Relaxed structures: R-3c TeO3(10-11) on R-3c Ga2O3(10-11)

2 cells of TeO3(10-11) on 2 of Ga2O3(10-11), with [1-210] along [1-210]; the film is strained by +2.8% and +2.1% in the plane and −2.0% along its normal. The learned potential PET-MAD placed the film on the substrate, for up to three pairs of terminations. DFT then relaxed up to 6 Å on each side of the interface, with the rest of the substrate held and the rest of the film rigid, and the same atoms of each slab alone.

The interface (36 Ga, 108 O and 18 Te atoms), relaxed in r2SCAN+rVV10:
162
Lattice="4.9855 0 0 0 9.3991 0 0 0 50.4" pbc="T T F"
O 1.039 4.528 6.706
O 3.531 9.228 6.706
Ga 2.547 3.928 7.449
Ga 0.054 8.627 7.449
O 3.785 2.564 7.557
O 1.293 7.264 7.557
Ga 2.792 0.969 7.913
Ga 0.299 5.668 7.913
O 0.962 0.725 8.197
O 3.454 5.424 8.197
O 1.707 3.15 9.012
O 4.2 7.849 9.012
Ga 0.027 2.318 9.111
Ga 2.52 7.018 9.111
O 3.581 0.952 9.676
O 1.088 5.652 9.676
Ga 2.489 4.293 10.26
Ga 4.981 8.993 10.26
O 4.247 3.575 10.451
O 1.755 8.275 10.451
O 0.776 1.322 10.918
O 3.269 6.022 10.918
Ga 2.5 0.604 11.274
Ga 0.008 5.304 11.274
O 1.485 3.942 11.795
O 3.978 8.642 11.795
Ga 0 2.582 12.168
Ga 2.493 7.282 12.168
O 3.249 1.837 12.544
O 0.756 6.537 12.544
O 4.229 4.328 12.983
O 1.736 9.028 12.983
Ga 2.493 3.583 13.358
Ga 0 8.283 13.358
O 0.98 2.238 13.791
O 3.473 6.938 13.791
Ga 2.493 0.894 14.224
Ga 0 5.593 14.224
O 4.229 0.149 14.599
O 1.736 4.848 14.599
O 3.249 2.64 15.038
O 0.756 7.339 15.038
Ga 0 1.895 15.413
Ga 2.493 6.594 15.413
O 1.513 0.55 15.846
O 4.005 5.249 15.846
Ga 2.493 3.905 16.279
Ga 0 8.604 16.279
O 0.756 3.159 16.654
O 3.249 7.859 16.654
O 4.229 0.951 17.093
O 1.736 5.65 17.093
Ga 2.493 0.206 17.468
Ga 0 4.905 17.468
O 3.473 3.561 17.901
O 0.98 8.26 17.901
Ga 0 2.216 18.334
Ga 2.493 6.915 18.334
O 1.736 1.471 18.709
O 4.229 6.17 18.709
O 0.756 3.962 19.148
O 3.249 8.661 19.148
Ga 2.496 3.231 19.544
Ga 4.984 7.921 19.52
O 3.998 1.881 19.949
O 1.521 6.567 19.951
Ga 2.475 0.526 20.375
Ga 4.978 5.232 20.355
O 3.268 4.471 20.792
O 0.765 9.148 20.765
O 1.7 2.271 21.208
O 4.231 6.941 21.198
Ga 4.958 1.501 21.567
Ga 2.505 6.188 21.566
O 3.487 0.197 21.961
O 1.005 4.88 21.957
Ga 2.429 3.45 22.547
Ga 0.045 8.163 22.467
O 4.141 2.725 22.868
O 1.735 7.379 22.867
O 0.847 0.519 23.207
O 3.266 5.184 23.364
Ga 0.022 4.508 23.479
Ga 2.603 9.188 23.592
O 3.992 7.902 23.965
O 1.279 3.221 24.061
Ga 0.177 1.714 24.471
Ga 2.676 6.657 24.529
O 3.357 1.136 24.891
O 0.765 5.699 24.941
O 1.907 8.432 25.373
O 0.886 1.439 26.145
O 3.354 5.948 26.133
Te 2.437 0.487 26.498
Te 0.039 5.401 26.669
O 1.509 4.181 26.954
O 4.058 8.883 26.996
O 3.176 2.061 27.45
O 0.773 6.856 27.536
O 4.148 4.437 28.073
O 1.637 9.233 28.148
Te 2.491 3.51 28.498
Te 0.008 8.337 28.559
O 0.923 2.508 28.973
O 3.464 7.21 28.966
O 1.851 5.071 29.474
O 4.29 0.399 29.553
O 3.404 2.888 30.071
O 0.912 7.583 30.09
Te 0.004 1.896 30.532
Te 2.503 6.579 30.508
O 1.578 0.862 30.963
O 4.077 5.552 30.958
O 0.68 3.392 31.52
O 3.173 8.091 31.52
O 4.072 1.236 32.075
O 1.58 5.936 32.075
Te 2.505 0.202 32.507
Te 0.013 4.901 32.507
O 3.433 3.862 32.939
O 0.94 8.562 32.939
O 1.838 1.71 33.495
O 4.33 6.409 33.495
O 0.936 4.253 34.045
O 3.429 8.953 34.045
Te 2.506 3.222 34.478
Te 0.013 7.922 34.478
O 4.07 2.182 34.909
O 1.578 6.882 34.909
O 0.68 0.034 35.462
O 3.173 4.733 35.462
O 1.58 2.578 36.018
O 4.072 7.277 36.018
Te 0.013 1.543 36.449
Te 2.505 6.243 36.449
O 3.433 0.504 36.881
O 0.94 5.204 36.881
O 4.33 3.051 37.438
O 1.838 7.75 37.438
O 0.921 0.887 38.05
O 3.416 5.589 38.046
Te 0.019 4.565 38.428
Te 2.505 9.257 38.414
O 1.64 3.565 38.876
O 4.107 8.233 38.865
O 3.25 1.334 39.438
O 0.714 6.061 39.503
O 4.13 3.895 40.053
O 1.633 8.607 40.056
Te 2.55 2.837 40.389
Te 0.022 7.614 40.42
O 0.922 1.853 40.807
O 3.414 6.545 40.881
O 1.837 4.299 41.513
O 4.289 9.039 41.524
O 3.319 2.131 42.031
O 0.87 6.898 42.081
Te 0.07 1.236 42.401
Te 2.445 5.871 42.35
O 4.825 4.117 43.32
O 1.112 0.325 43.56
O 0.347 2.983 43.656

The strained slab of R-3c TeO3(10-11) alone (54 O and 18 Te atoms), relaxed in r2SCAN+rVV10:
72
Lattice="4.9855 0 0 0 9.3991 0 0 0 32" pbc="T T F"
O 2.505 9.112 6.611
O 4.414 5.013 6.78
O 0.913 1.806 7.829
Te 2.271 0.666 8.099
Te 0.149 5.156 8.38
O 1.805 4.311 8.577
O 4.019 8.964 8.645
O 0.665 6.842 8.941
O 3.307 2.092 9.159
O 1.632 9.162 9.717
O 4.168 4.558 9.848
Te 4.953 8.338 10.125
Te 2.555 3.466 10.21
O 0.942 2.514 10.614
O 3.447 7.188 10.595
O 1.863 5.029 11.119
O 4.32 0.384 11.226
O 0.898 7.518 11.646
O 3.434 2.88 11.781
Te 2.502 6.573 12.146
Te 0.033 1.861 12.194
O 1.609 0.841 12.603
O 4.076 5.539 12.613
O 0.693 3.374 13.171
O 3.186 8.074 13.171
O 4.085 1.219 13.726
O 1.592 5.918 13.726
Te 2.518 0.184 14.158
Te 0.025 4.884 14.158
O 3.445 3.845 14.59
O 0.952 8.544 14.59
O 1.85 1.692 15.146
O 4.343 6.392 15.146
O 0.949 4.236 15.696
O 3.442 8.935 15.696
Te 2.519 3.205 16.129
Te 0.026 7.904 16.129
O 4.083 2.164 16.56
O 1.59 6.864 16.56
O 0.693 0.016 17.113
O 3.186 4.716 17.113
O 1.592 2.56 17.669
O 4.085 7.26 17.669
Te 0.025 1.526 18.1
Te 2.518 6.225 18.1
O 3.445 0.486 18.532
O 0.952 5.186 18.532
O 4.343 3.033 19.088
O 1.85 7.733 19.088
O 0.933 0.87 19.701
O 3.429 5.571 19.698
Te 0.032 4.547 20.079
Te 2.517 9.24 20.064
O 1.652 3.547 20.527
O 4.119 8.216 20.516
O 3.262 1.316 21.089
O 0.726 6.044 21.154
O 4.142 3.877 21.703
O 1.646 8.59 21.707
Te 2.562 2.819 22.04
Te 0.034 7.597 22.071
O 0.935 1.835 22.458
O 3.426 6.527 22.532
O 1.85 4.281 23.164
O 4.302 9.021 23.175
O 3.331 2.114 23.682
O 0.883 6.88 23.732
Te 2.458 5.854 24.001
Te 0.082 1.219 24.052
O 4.838 4.099 24.971
O 1.125 0.307 25.212
O 0.36 2.965 25.307
